Relaxed structures: Ag(111) on Nb2C(0001) (anti-CdI2 structure)

The metal film is strained to fit the substrate, and the learned potential PET-MAD placed it. DFT then relaxed the substrate's upper half and the film's two nearest planes, with the rest of the film rigid.

The substrate's slab alone (20 C and 40 Nb atoms), relaxed in r2SCAN+rVV10:
60
Lattice="0 5.416 0 -15.6347 0 0 0 0 28.15" pbc="T T F"
Nb -14.071 0.903 5.5
Nb -10.944 0.903 5.5
Nb -7.817 0.903 5.5
Nb -4.691 0.903 5.5
Nb -1.563 0.903 5.5
Nb -12.508 3.611 5.5
Nb -9.381 3.611 5.5
Nb -6.254 3.611 5.5
Nb -3.127 3.611 5.5
Nb 0 3.611 5.5
C -12.508 0 6.696
C -9.381 0 6.696
C -6.254 0 6.696
C -3.127 0 6.696
C 0 0 6.696
C -14.071 2.708 6.696
C -10.944 2.708 6.696
C -7.817 2.708 6.696
C -4.69 2.708 6.696
C -1.563 2.708 6.696
Nb -12.508 1.805 7.938
Nb -9.381 1.805 7.938
Nb -6.254 1.805 7.938
Nb -3.127 1.805 7.938
Nb 0 1.805 7.938
Nb -14.071 4.513 7.938
Nb -10.944 4.513 7.938
Nb -7.817 4.513 7.938
Nb -4.69 4.513 7.938
Nb -1.563 4.513 7.938
Nb -14.07 0.911 10.457
Nb -10.943 0.911 10.457
Nb -7.816 0.911 10.457
Nb -4.689 0.911 10.457
Nb -1.562 0.911 10.457
Nb -12.506 3.619 10.457
Nb -9.379 3.619 10.457
Nb -6.252 3.619 10.457
Nb -3.126 3.619 10.457
Nb 0.001 3.619 10.457
C -12.506 0.008 11.696
C -9.379 0.008 11.696
C -6.253 0.008 11.696
C -3.126 0.008 11.696
C 0.001 0.008 11.696
C -14.07 2.716 11.696
C -10.943 2.716 11.696
C -7.816 2.716 11.696
C -4.689 2.716 11.696
C -1.562 2.716 11.696
Nb -12.506 1.813 12.893
Nb -9.379 1.813 12.893
Nb -6.253 1.813 12.893
Nb -3.126 1.813 12.893
Nb 0.001 1.813 12.893
Nb -14.07 4.521 12.893
Nb -10.943 4.521 12.893
Nb -7.816 4.521 12.893
Nb -4.689 4.521 12.893
Nb -1.562 4.521 12.893

The strained film alone (48 Ag atoms), relaxed in r2SCAN+rVV10:
48
Lattice="0 5.416 0 -15.6347 0 0 0 0 28.15" pbc="T T F"
Ag -14.464 0.626 15.139
Ag -9.252 0.626 15.139
Ag -4.041 0.626 15.139
Ag -11.858 1.98 15.139
Ag -6.647 1.98 15.139
Ag -1.435 1.98 15.139
Ag -14.464 3.334 15.139
Ag -9.253 3.334 15.139
Ag -4.041 3.334 15.139
Ag -11.858 4.688 15.139
Ag -6.647 4.688 15.139
Ag -1.435 4.688 15.139
Ag -12.837 0.624 17.501
Ag -7.626 0.624 17.501
Ag -2.414 0.624 17.501
Ag -15.443 1.978 17.501
Ag -10.232 1.978 17.501
Ag -5.02 1.978 17.501
Ag -12.837 3.332 17.501
Ag -7.626 3.332 17.501
Ag -2.414 3.332 17.501
Ag -15.443 4.686 17.501
Ag -10.232 4.686 17.501
Ag -5.02 4.686 17.501
Ag -11.21 0.625 19.849
Ag -5.999 0.625 19.849
Ag -0.787 0.625 19.849
Ag -13.816 1.979 19.849
Ag -8.604 1.979 19.849
Ag -3.393 1.979 19.849
Ag -11.21 3.333 19.849
Ag -5.999 3.333 19.849
Ag -0.787 3.333 19.849
Ag -13.816 4.687 19.849
Ag -8.604 4.687 19.849
Ag -3.393 4.687 19.849
Ag -14.685 0.625 22.202
Ag -9.473 0.625 22.202
Ag -4.261 0.625 22.202
Ag -12.079 1.979 22.202
Ag -6.867 1.979 22.202
Ag -1.656 1.979 22.202
Ag -14.685 3.333 22.202
Ag -9.473 3.333 22.202
Ag -4.261 3.333 22.202
Ag -12.079 4.687 22.202
Ag -6.867 4.687 22.202
Ag -1.656 4.687 22.202
